Relaxed structures from a DFT study of Ru(C2H5)Cp(CO)2 adsorbed on Ru(0001) precovered with 10.1 H per nm²

They can include metastable forms and reference structures, such as a clean host or a free molecule. Learned potentials proposed many of the starting structures, and made any amorphous part.

A slab (C9H26O2Ru101), relaxed in rev-vdW-DF2 with the first 50 atoms held:
138
Lattice="13.5531 0 0 -6.7765 11.7373 0 0 0 27.5" pbc="T T F"
Ru 0 1.565 6
Ru 2.711 1.565 6
Ru 5.421 1.565 6
Ru 8.132 1.565 6
Ru 10.842 1.565 6
Ru -1.355 3.912 6
Ru 1.355 3.912 6
Ru 4.066 3.912 6
Ru 6.777 3.912 6
Ru 9.487 3.912 6
Ru -2.711 6.26 6
Ru 0 6.26 6
Ru 2.711 6.26 6
Ru 5.421 6.26 6
Ru 8.132 6.26 6
Ru -4.066 8.607 6
Ru -1.355 8.607 6
Ru 1.355 8.607 6
Ru 4.066 8.607 6
Ru 6.776 8.607 6
Ru -5.421 10.955 6
Ru -2.711 10.955 6
Ru 0 10.955 6
Ru 2.711 10.955 6
Ru 5.421 10.955 6
Ru 1.355 0.782 8.138
Ru 4.066 0.782 8.138
Ru 6.777 0.782 8.138
Ru 9.487 0.782 8.138
Ru 12.198 0.782 8.138
Ru 0 3.13 8.138
Ru 2.711 3.13 8.138
Ru 5.421 3.13 8.138
Ru 8.132 3.13 8.138
Ru 10.843 3.13 8.138
Ru -1.355 5.477 8.138
Ru 1.355 5.477 8.138
Ru 4.066 5.477 8.138
Ru 6.777 5.477 8.138
Ru 9.487 5.477 8.138
Ru -2.711 7.825 8.138
Ru 0 7.825 8.138
Ru 2.711 7.825 8.138
Ru 5.421 7.825 8.138
Ru 8.132 7.825 8.138
Ru -4.066 10.172 8.138
Ru -1.355 10.172 8.138
Ru 1.355 10.172 8.138
Ru 4.066 10.172 8.138
Ru 6.777 10.172 8.138
Ru 5.425 1.569 10.25
Ru 4.064 3.913 10.243
Ru 6.791 3.903 10.239
Ru 0 1.559 10.268
Ru 2.718 1.566 10.275
Ru 8.12 1.57 10.258
Ru 10.851 1.562 10.256
Ru -1.355 3.911 10.267
Ru 1.356 3.903 10.278
Ru 9.488 3.908 10.257
Ru 5.424 6.243 10.279
Ru -2.71 6.261 10.269
Ru 0.003 6.259 10.268
Ru 2.719 6.259 10.267
Ru 8.128 6.258 10.264
Ru -4.064 8.606 10.262
Ru -1.356 8.605 10.269
Ru 1.355 8.608 10.273
Ru 4.071 8.608 10.268
Ru 6.778 8.605 10.262
Ru 2.717 10.95 10.257
Ru 5.429 10.949 10.251
Ru -5.42 10.953 10.26
Ru -2.712 10.956 10.262
Ru 0.002 10.964 10.274
Ru 4.088 0.75 12.33
Ru 9.526 0.763 12.331
Ru 10.844 3.125 12.34
Ru 6.792 5.447 12.35
Ru 4.049 5.467 12.332
Ru 9.48 5.452 12.349
Ru 1.363 10.165 12.347
Ru 1.366 0.789 12.395
Ru 6.751 0.774 12.415
Ru 12.18 0.775 12.353
Ru 0.009 3.134 12.393
Ru 5.405 3.123 12.412
Ru 2.707 3.167 12.352
Ru 8.11 3.163 12.385
Ru -1.354 5.478 12.389
Ru 1.371 5.47 12.358
Ru -2.704 7.821 12.394
Ru -0.001 7.823 12.393
Ru 2.71 7.801 12.39
Ru 5.418 7.804 12.395
Ru 8.134 7.798 12.383
Ru -4.044 10.184 12.385
Ru -1.342 10.194 12.356
Ru 4.061 10.185 12.353
Ru 6.763 10.178 12.386
H 2.714 0.02 13.436
H 1.332 2.333 13.427
H 12.152 2.318 13.418
H 0.018 4.679 13.431
H 10.801 4.661 13.42
H -1.362 7.042 13.443
H 1.368 7.035 13.433
H 4.076 7.015 13.438
H 6.769 7.04 13.414
H 9.466 7.023 13.425
H -5.418 9.386 13.398
H -2.712 9.405 13.427
H 0.003 9.444 13.425
H 2.719 9.429 13.419
H 5.419 9.398 13.419
H 6.764 11.732 13.419
C 8.017 1.528 13.87
C 4.712 3.108 14.237
O 9.031 0.993 14.409
H 5.15 0.516 14.668
Ru 6.694 2.787 14.816
O 3.68 3.243 14.844
H 7.404 5.777 15.061
H 9.392 3.955 15.284
C 5.646 0.964 15.548
C 7.359 4.851 15.628
H 0.529 11.276 15.608
C 8.418 3.897 15.764
H 4.846 1.351 16.194
C -0.283 11.658 16.243
C 6.256 4.391 16.407
H 5.286 4.875 16.489
H -0.921 10.796 16.51
C 7.976 2.856 16.64
H 8.561 1.994 16.945
C 6.636 3.171 17.035
H 6.943 0.287 17.178
H 6.013 2.58 17.699

A slab (H16Ru100), relaxed in rev-vdW-DF2 with the first 50 atoms held:
116
Lattice="13.5531 0 0 -6.7765 11.7373 0 0 0 27.5" pbc="T T F"
Ru 0 1.565 6
Ru 2.711 1.565 6
Ru 5.421 1.565 6
Ru 8.132 1.565 6
Ru 10.842 1.565 6
Ru -1.355 3.912 6
Ru 1.355 3.912 6
Ru 4.066 3.912 6
Ru 6.777 3.912 6
Ru 9.487 3.912 6
Ru -2.711 6.26 6
Ru 0 6.26 6
Ru 2.711 6.26 6
Ru 5.421 6.26 6
Ru 8.132 6.26 6
Ru -4.066 8.607 6
Ru -1.355 8.607 6
Ru 1.355 8.607 6
Ru 4.066 8.607 6
Ru 6.776 8.607 6
Ru -5.421 10.955 6
Ru -2.711 10.955 6
Ru 0 10.955 6
Ru 2.711 10.955 6
Ru 5.421 10.955 6
Ru 1.355 0.782 8.138
Ru 4.066 0.782 8.138
Ru 6.777 0.782 8.138
Ru 9.487 0.782 8.138
Ru 12.198 0.782 8.138
Ru 0 3.13 8.138
Ru 2.711 3.13 8.138
Ru 5.421 3.13 8.138
Ru 8.132 3.13 8.138
Ru 10.843 3.13 8.138
Ru -1.355 5.477 8.138
Ru 1.355 5.477 8.138
Ru 4.066 5.477 8.138
Ru 6.777 5.477 8.138
Ru 9.487 5.477 8.138
Ru -2.711 7.825 8.138
Ru 0 7.825 8.138
Ru 2.711 7.825 8.138
Ru 5.421 7.825 8.138
Ru 8.132 7.825 8.138
Ru -4.066 10.172 8.138
Ru -1.355 10.172 8.138
Ru 1.355 10.172 8.138
Ru 4.066 10.172 8.138
Ru 6.777 10.172 8.138
Ru 0.001 1.564 10.268
Ru 2.715 1.566 10.271
Ru 5.428 1.569 10.261
Ru 8.132 1.565 10.268
Ru 10.842 1.564 10.257
Ru -1.354 3.913 10.268
Ru 1.358 3.909 10.265
Ru 4.073 3.908 10.25
Ru 6.777 3.904 10.261
Ru 9.486 3.911 10.258
Ru -2.71 6.26 10.269
Ru 0.002 6.259 10.269
Ru 2.715 6.259 10.265
Ru 5.423 6.256 10.272
Ru 8.13 6.26 10.262
Ru -4.065 8.607 10.265
Ru -1.355 8.607 10.269
Ru 1.356 8.606 10.269
Ru 4.067 8.607 10.268
Ru 6.777 8.605 10.262
Ru -5.419 10.956 10.262
Ru -2.711 10.956 10.262
Ru 0.001 10.957 10.258
Ru 2.711 10.955 10.257
Ru 5.424 10.953 10.253
Ru 4.102 0.798 12.344
Ru 6.777 0.792 12.324
Ru 9.48 0.787 12.325
Ru 5.42 3.13 12.321
Ru 8.123 3.126 12.324
Ru 2.743 3.152 12.342
Ru 4.063 5.439 12.343
Ru 6.782 5.438 12.344
Ru 1.378 0.794 12.396
Ru 12.16 0.779 12.363
Ru 0.021 3.141 12.392
Ru 10.811 3.109 12.36
Ru 9.468 5.448 12.361
Ru -1.355 5.477 12.391
Ru 1.377 5.465 12.365
Ru -2.703 7.821 12.392
Ru 0 7.825 12.392
Ru 2.711 7.801 12.391
Ru 5.422 7.8 12.396
Ru 8.133 7.802 12.389
Ru -4.045 10.183 12.389
Ru -1.339 10.205 12.361
Ru 1.358 10.21 12.36
Ru 4.05 10.208 12.363
Ru 6.758 10.183 12.385
H 2.733 0.014 13.426
H 13.535 0 13.409
H 12.153 2.322 13.411
H 1.382 2.356 13.425
H 0.014 4.682 13.434
H 10.796 4.659 13.419
H -1.36 7.045 13.442
H 1.374 7.038 13.435
H 4.073 7.017 13.426
H 6.775 7.014 13.424
H 9.469 7.029 13.421
H -2.708 9.412 13.421
H 0.009 9.448 13.419
H 2.711 9.441 13.411
H 5.413 9.408 13.409
H 8.126 9.393 13.399
